Computed properties of AgAuSnO2 (C2/c)

AgAuSnO2 was built from AgAuPbO2 (C2/c; itself a constructed crystal) by replacing Pb by Sn.

Structure relaxed by r2SCAN in the program VASP. Also run on that structure: the hybrid HSE06 (VASP). Relaxed separately: PBEsol (VASP) and the machine-learned potential MACE-MPA-0.

Computing times, on virtual CPUs of a shared AMD EPYC server
Method | k-points | One run
r2SCAN (VASP) | 5×5×6 | 4.5 min on 2 CPUs
PBEsol (VASP) | 5×5×6 | 4.4 min on 1 CPU
LAK (VASP) | 5×5×6 | 6.2 min on 1 CPU
SCAN+rVV10 (VASP) | 5×5×6 | 3.2 min on 4 CPUs
PBE0 (VASP) | 3×3×3 | 5.1 min on 16 CPUs
HSE06 (VASP) | 3×3×3 | 5 min on 16 CPUs
MACE-MPA-0 | n/a | under 1 s on 1 CPU
One run is the wall time to compute the 10-atom cell from scratch, at fixed geometry with those k-points, plus any analysis of its bands, orbitals and charges, which differs between methods.

data_AgAuSnO2
_symmetry_space_group_name_H-M 'C2/c'
_symmetry_Int_Tables_number 15
_cell_length_a 8.26
_cell_length_b 9.131
_cell_length_c 5.872
_cell_angle_alpha 90
_cell_angle_beta 130.14
_cell_angle_gamma 90
loop_
_atom_site_label
_atom_site_fract_x
_atom_site_fract_y
_atom_site_fract_z
O1 0.1838 0.4492 0.2486
Ag1 0.25 0.75 0
Au1 0 0 0
Sn1 0 0.6117 0.25

Sn has 4 O at 2.13 to 2.34 Å.

Band gap (eV): r2SCAN gives 0.90, HSE06 gives 1.44, PBEsol gives 0.34
Formation energy (eV/atom): r2SCAN gives −0.665, PBEsol gives −0.605, MACE-MPA-0 gives −0.658
Volume per atom (Å³): r2SCAN gives 16.93, PBEsol gives 16.25, MACE-MPA-0 gives 17.51
Bulk modulus (GPa): r2SCAN gives 63, PBEsol gives 65, MACE-MPA-0 gives 35
Harmonic-mean electron mass (m_e): r2SCAN gives 0.448, PBEsol gives 0.414
Harmonic-mean hole mass (m_e): PBEsol gives 0.40
Shear modulus (GPa): r2SCAN gives 19, PBEsol gives 18, MACE-MPA-0 gives 11

In r2SCAN the gap is indirect; the valence edge is mainly Au d and O p. PBE0 typically makes a semiconductor's gap 0.5 eV too wide. The hybrid PBE0 in the program VASP disagrees on the band gap, giving 2.13 eV.

At 0 K, PBEsol finds a vibration that is very soft or unstable, though PBEsol in the program Quantum ESPRESSO finds no imaginary vibration at the zone centre.